Relaxed structures from a DFT study of the etch step *RuOCl2 + *Cl → RuOCl3(g) (the Ru is an adatom, and takes Cl from the terrace) on Ru(0001) with 4.0 Cl per nm² on its terrace

They can include metastable forms and reference structures, such as a clean host or a free molecule. Learned potentials proposed many of the starting structures, and made any amorphous part.

A slab (Cl6ORu65), relaxed in r2SCAN+rVV10 with the first 32 atoms held:
72
Lattice="10.788 0 0 -5.394 9.3427 0 0 0 22.5" pbc="T T F"
Ru 0 1.557 6
Ru 2.697 1.557 6
Ru 5.394 1.557 6
Ru 8.091 1.557 6
Ru -1.348 3.893 6
Ru 1.349 3.893 6
Ru 4.046 3.893 6
Ru 6.743 3.893 6
Ru -2.697 6.229 6
Ru 0 6.229 6
Ru 2.697 6.229 6
Ru 5.394 6.229 6
Ru -4.045 8.564 6
Ru -1.348 8.564 6
Ru 1.349 8.564 6
Ru 4.046 8.564 6
Ru 1.349 0.779 8.126
Ru 4.045 0.779 8.126
Ru 6.743 0.779 8.126
Ru 9.44 0.779 8.126
Ru 0 3.114 8.126
Ru 2.697 3.114 8.126
Ru 5.394 3.114 8.126
Ru 8.091 3.114 8.126
Ru -1.348 5.45 8.126
Ru 1.349 5.45 8.126
Ru 4.046 5.45 8.126
Ru 6.743 5.45 8.126
Ru -2.697 7.786 8.126
Ru 0 7.786 8.126
Ru 2.697 7.786 8.126
Ru 5.394 7.786 8.126
Ru -1.353 3.899 10.236
Ru 6.727 3.892 10.247
Ru 2.684 6.233 10.232
Ru -1.355 8.553 10.248
Ru 1.344 8.569 10.227
Ru 4.045 8.556 10.245
Ru 0.005 1.558 10.253
Ru 2.706 1.574 10.278
Ru 5.396 1.562 10.256
Ru 8.073 1.561 10.255
Ru 1.362 3.881 10.262
Ru 4.045 3.881 10.273
Ru -2.7 6.233 10.258
Ru -0.017 6.235 10.256
Ru 5.407 6.225 10.257
Ru -4.049 8.557 10.256
Ru 9.453 0.747 12.275
Ru 1.375 0.792 12.292
Ru 4.035 0.763 12.291
Ru 6.729 0.762 12.307
Ru -0.03 3.122 12.278
Ru 8.119 3.122 12.276
Ru -1.355 5.42 12.304
Ru 1.33 5.427 12.29
Ru 6.714 5.437 12.349
Ru 4.027 5.593 12.318
Ru -2.703 7.788 12.304
Ru 0.018 7.791 12.287
Ru 2.668 7.789 12.291
Ru 5.36 7.817 12.32
Ru 2.656 3.115 12.415
Ru 5.457 3.065 12.388
O 6.159 4.192 13.889
Cl -1.424 3.901 14.249
Ru 4.238 4.328 14.213
Cl 1.289 8.551 14.241
Cl 4.854 9.093 14.336
Cl -2.52 9.277 14.258
Cl 1.854 4.237 14.465
Cl 4.517 5.164 16.291

A slab (Cl6ORu65), relaxed in r2SCAN+rVV10 with the first 32 atoms held:
72
Lattice="10.788 0 0 -5.394 9.3427 0 0 0 22.5" pbc="T T F"
Ru 0 1.557 6
Ru 2.697 1.557 6
Ru 5.394 1.557 6
Ru 8.091 1.557 6
Ru -1.348 3.893 6
Ru 1.349 3.893 6
Ru 4.046 3.893 6
Ru 6.743 3.893 6
Ru -2.697 6.229 6
Ru 0 6.229 6
Ru 2.697 6.229 6
Ru 5.394 6.229 6
Ru -4.045 8.564 6
Ru -1.348 8.564 6
Ru 1.349 8.564 6
Ru 4.046 8.564 6
Ru 1.349 0.779 8.126
Ru 4.045 0.779 8.126
Ru 6.743 0.779 8.126
Ru 9.44 0.779 8.126
Ru 0 3.114 8.126
Ru 2.697 3.114 8.126
Ru 5.394 3.114 8.126
Ru 8.091 3.114 8.126
Ru -1.348 5.45 8.126
Ru 1.349 5.45 8.126
Ru 4.046 5.45 8.126
Ru 6.743 5.45 8.126
Ru -2.697 7.786 8.126
Ru 0 7.786 8.126
Ru 2.697 7.786 8.126
Ru 5.394 7.786 8.126
Ru -0.008 1.558 10.246
Ru 5.382 1.56 10.245
Ru -2.696 6.226 10.237
Ru 2.666 6.23 10.23
Ru -1.363 8.563 10.246
Ru 1.35 8.562 10.238
Ru 4.038 8.564 10.226
Ru 2.698 1.568 10.263
Ru 8.089 1.574 10.259
Ru -1.363 3.901 10.278
Ru 1.354 3.893 10.276
Ru 4.034 3.891 10.271
Ru 6.727 3.889 10.264
Ru -0.012 6.217 10.262
Ru 5.417 6.223 10.253
Ru -4.042 8.562 10.252
Ru 1.355 0.799 12.275
Ru 4.075 0.758 12.299
Ru 6.715 0.793 12.285
Ru 9.424 0.762 12.291
Ru -0.006 3.081 12.304
Ru 8.1 3.091 12.296
Ru -1.361 5.451 12.312
Ru 1.339 5.456 12.333
Ru 4.035 5.572 12.282
Ru -2.715 7.751 12.284
Ru 0.002 7.814 12.273
Ru 2.726 7.797 12.284
Ru 5.356 7.82 12.29
Ru 2.648 3.068 12.391
Ru 5.4 3.088 12.361
Ru 6.744 5.423 12.458
O 6.041 4.078 13.909
Ru 4.116 4.438 14.226
Cl 4.046 8.603 14.245
Cl 0.013 9.331 14.236
Cl 1.255 2.171 14.251
Cl -2.559 6.37 14.271
Cl 1.837 5.372 14.659
Cl 4.612 5.181 16.306

A slab (Cl6ORu65), relaxed in r2SCAN+rVV10 with the first 32 atoms held:
72
Lattice="10.788 0 0 -5.394 9.3427 0 0 0 22.5" pbc="T T F"
Ru 0 1.557 6
Ru 2.697 1.557 6
Ru 5.394 1.557 6
Ru 8.091 1.557 6
Ru -1.348 3.893 6
Ru 1.349 3.893 6
Ru 4.046 3.893 6
Ru 6.743 3.893 6
Ru -2.697 6.229 6
Ru 0 6.229 6
Ru 2.697 6.229 6
Ru 5.394 6.229 6
Ru -4.045 8.564 6
Ru -1.348 8.564 6
Ru 1.349 8.564 6
Ru 4.046 8.564 6
Ru 1.349 0.779 8.126
Ru 4.045 0.779 8.126
Ru 6.743 0.779 8.126
Ru 9.44 0.779 8.126
Ru 0 3.114 8.126
Ru 2.697 3.114 8.126
Ru 5.394 3.114 8.126
Ru 8.091 3.114 8.126
Ru -1.348 5.45 8.126
Ru 1.349 5.45 8.126
Ru 4.046 5.45 8.126
Ru 6.743 5.45 8.126
Ru -2.697 7.786 8.126
Ru 0 7.786 8.126
Ru 2.697 7.786 8.126
Ru 5.394 7.786 8.126
Ru 0.005 1.561 10.245
Ru -1.355 3.899 10.234
Ru 6.725 3.892 10.248
Ru 2.686 6.232 10.233
Ru 1.346 8.569 10.228
Ru 4.043 8.552 10.242
Ru 2.708 1.572 10.286
Ru 5.389 1.561 10.262
Ru 8.067 1.562 10.252
Ru 1.363 3.881 10.263
Ru 4.044 3.88 10.274
Ru -2.705 6.234 10.254
Ru -0.016 6.237 10.256
Ru 5.404 6.223 10.26
Ru -4.045 8.556 10.255
Ru -1.357 8.557 10.251
Ru 4.029 0.744 12.311
Ru 1.327 0.794 12.287
Ru 6.734 0.762 12.308
Ru 9.451 0.76 12.258
Ru -0.036 3.13 12.275
Ru 8.116 3.124 12.275
Ru -1.359 5.42 12.297
Ru 1.333 5.427 12.29
Ru 4.026 5.597 12.325
Ru -2.691 7.785 12.312
Ru 0.027 7.798 12.286
Ru 2.676 7.786 12.293
Ru 5.375 7.817 12.311
Ru 2.652 3.108 12.418
Ru 5.451 3.063 12.388
Ru 6.712 5.438 12.35
O 6.155 4.19 13.888
Ru 4.234 4.327 14.214
Cl 1.407 8.552 14.243
Cl -1.432 3.913 14.251
Cl -2.149 9.01 14.343
Cl 5.222 9.331 14.251
Cl 1.849 4.235 14.466
Cl 4.514 5.179 16.286

A slab (Cl3Ru64), relaxed in r2SCAN+rVV10 with the first 32 atoms held:
67
Lattice="10.788 0 0 -5.394 9.3427 0 0 0 22.5" pbc="T T F"
Ru 0 1.557 6
Ru 2.697 1.557 6
Ru 5.394 1.557 6
Ru 8.091 1.557 6
Ru -1.348 3.893 6
Ru 1.349 3.893 6
Ru 4.046 3.893 6
Ru 6.743 3.893 6
Ru -2.697 6.229 6
Ru 0 6.229 6
Ru 2.697 6.229 6
Ru 5.394 6.229 6
Ru -4.045 8.564 6
Ru -1.348 8.564 6
Ru 1.349 8.564 6
Ru 4.046 8.564 6
Ru 1.349 0.779 8.126
Ru 4.045 0.779 8.126
Ru 6.743 0.779 8.126
Ru 9.44 0.779 8.126
Ru 0 3.114 8.126
Ru 2.697 3.114 8.126
Ru 5.394 3.114 8.126
Ru 8.091 3.114 8.126
Ru -1.348 5.45 8.126
Ru 1.349 5.45 8.126
Ru 4.046 5.45 8.126
Ru 6.743 5.45 8.126
Ru -2.697 7.786 8.126
Ru 0 7.786 8.126
Ru 2.697 7.786 8.126
Ru 5.394 7.786 8.126
Ru -1.352 3.894 10.233
Ru 1.346 8.566 10.233
Ru 0.008 1.567 10.254
Ru 2.704 1.56 10.258
Ru 5.391 1.56 10.256
Ru 8.074 1.567 10.275
Ru 1.352 3.887 10.256
Ru 4.043 3.894 10.262
Ru 6.739 3.894 10.256
Ru -2.702 6.236 10.252
Ru -0.01 6.234 10.26
Ru 2.704 6.228 10.256
Ru 5.395 6.221 10.258
Ru -4.041 8.561 10.257
Ru -1.357 8.565 10.252
Ru 4.041 8.552 10.254
Ru 1.353 0.766 12.314
Ru 4.024 0.798 12.294
Ru 6.721 0.768 12.317
Ru 9.463 0.765 12.276
Ru -0.003 3.143 12.31
Ru 2.719 3.129 12.299
Ru 5.376 3.125 12.297
Ru 8.09 3.139 12.317
Ru -1.366 5.444 12.319
Ru 1.381 5.431 12.278
Ru 4.043 5.424 12.299
Ru 6.715 5.459 12.294
Ru -2.68 7.776 12.292
Ru -0.004 7.803 12.319
Ru 2.671 7.774 12.31
Ru 5.407 7.788 12.314
Cl 10.774 0.007 14.24
Cl -1.341 3.886 14.25
Cl 1.358 8.561 14.25

A slab (Cl6ORu65), relaxed in r2SCAN+rVV10 with the first 32 atoms held:
72
Lattice="10.788 0 0 -5.394 9.3427 0 0 0 22.5" pbc="T T F"
Ru 0 1.557 6
Ru 2.697 1.557 6
Ru 5.394 1.557 6
Ru 8.091 1.557 6
Ru -1.348 3.893 6
Ru 1.349 3.893 6
Ru 4.046 3.893 6
Ru 6.743 3.893 6
Ru -2.697 6.229 6
Ru 0 6.229 6
Ru 2.697 6.229 6
Ru 5.394 6.229 6
Ru -4.045 8.564 6
Ru -1.348 8.564 6
Ru 1.349 8.564 6
Ru 4.046 8.564 6
Ru 1.349 0.779 8.126
Ru 4.045 0.779 8.126
Ru 6.743 0.779 8.126
Ru 9.44 0.779 8.126
Ru 0 3.114 8.126
Ru 2.697 3.114 8.126
Ru 5.394 3.114 8.126
Ru 8.091 3.114 8.126
Ru -1.348 5.45 8.126
Ru 1.349 5.45 8.126
Ru 4.046 5.45 8.126
Ru 6.743 5.45 8.126
Ru -2.697 7.786 8.126
Ru 0 7.786 8.126
Ru 2.697 7.786 8.126
Ru 5.394 7.786 8.126
Ru 2.701 1.567 10.239
Ru 4.045 3.875 10.23
Ru 0.001 6.229 10.224
Ru 2.669 6.236 10.248
Ru 5.416 6.241 10.215
Ru -4.054 8.575 10.247
Ru -1.339 8.572 10.247
Ru 0 1.555 10.257
Ru 5.407 1.558 10.257
Ru 8.082 1.551 10.254
Ru -1.35 3.903 10.257
Ru 1.359 3.903 10.281
Ru 6.741 3.897 10.274
Ru -2.695 6.219 10.256
Ru 1.351 8.576 10.263
Ru 4.05 8.564 10.278
Ru 4.079 5.464 12.221
Ru 1.382 0.785 12.296
Ru 4.041 0.774 12.29
Ru 6.735 0.769 12.292
Ru 9.422 0.8 12.304
Ru -0.041 3.08 12.294
Ru 5.395 3.091 12.332
Ru 8.1 3.101 12.297
Ru 2.665 3.178 12.347
Ru -1.331 5.465 12.292
Ru 6.744 5.479 12.307
Ru -2.691 7.822 12.258
Ru 0.017 7.774 12.286
Ru 2.698 7.809 12.343
Ru 5.414 7.77 12.303
Ru 1.352 5.396 12.486
O 2.25 4.311 13.995
Cl 2.712 0.047 14.239
Cl 9.438 2.328 14.253
Cl -0.279 6.356 14.27
Ru 3.921 5.287 14.469
Cl 6.082 6.502 14.496
Cl 5.079 3.224 14.724
Cl 2.881 7.415 14.73

A slab (Cl6ORu65), relaxed in r2SCAN+rVV10 with the first 32 atoms held:
72
Lattice="10.788 0 0 -5.394 9.3427 0 0 0 22.5" pbc="T T F"
Ru 0 1.557 6
Ru 2.697 1.557 6
Ru 5.394 1.557 6
Ru 8.091 1.557 6
Ru -1.348 3.893 6
Ru 1.349 3.893 6
Ru 4.046 3.893 6
Ru 6.743 3.893 6
Ru -2.697 6.229 6
Ru 0 6.229 6
Ru 2.697 6.229 6
Ru 5.394 6.229 6
Ru -4.045 8.564 6
Ru -1.348 8.564 6
Ru 1.349 8.564 6
Ru 4.046 8.564 6
Ru 1.349 0.779 8.126
Ru 4.045 0.779 8.126
Ru 6.743 0.779 8.126
Ru 9.44 0.779 8.126
Ru 0 3.114 8.126
Ru 2.697 3.114 8.126
Ru 5.394 3.114 8.126
Ru 8.091 3.114 8.126
Ru -1.348 5.45 8.126
Ru 1.349 5.45 8.126
Ru 4.046 5.45 8.126
Ru 6.743 5.45 8.126
Ru -2.697 7.786 8.126
Ru 0 7.786 8.126
Ru 2.697 7.786 8.126
Ru 5.394 7.786 8.126
Ru 8.09 1.552 10.247
Ru 1.347 3.871 10.242
Ru -2.702 6.229 10.235
Ru -0.026 6.238 10.207
Ru 2.715 6.236 10.235
Ru 5.383 1.549 10.255
Ru 0.003 1.568 10.255
Ru 2.705 1.573 10.265
Ru -1.344 3.884 10.26
Ru 4.022 3.897 10.286
Ru 6.738 3.901 10.251
Ru 5.388 6.22 10.261
Ru -4.036 8.566 10.257
Ru -1.34 8.576 10.275
Ru 1.349 8.56 10.257
Ru 4.038 8.56 10.255
Ru 1.353 5.45 12.207
Ru 1.342 0.755 12.297
Ru 4.043 0.759 12.3
Ru 6.736 0.798 12.3
Ru 9.46 0.761 12.293
Ru -0.02 3.123 12.331
Ru 5.417 3.091 12.281
Ru 8.072 3.087 12.283
Ru -1.365 5.461 12.279
Ru 6.777 5.477 12.288
Ru -2.671 7.776 12.305
Ru 0.041 7.76 12.301
Ru 2.665 7.796 12.306
Ru 5.392 7.81 12.281
Ru 4.058 5.471 12.367
Ru 2.722 3.056 12.475
Cl 6.794 2.305 14.247
Cl 5.381 9.329 14.24
O 2.906 2.942 14.342
Cl -2.709 6.27 14.253
Ru 2.187 4.711 14.42
Cl 1.432 7.18 14.437
Cl 0.048 3.713 14.67
Cl 4.376 5.525 14.719
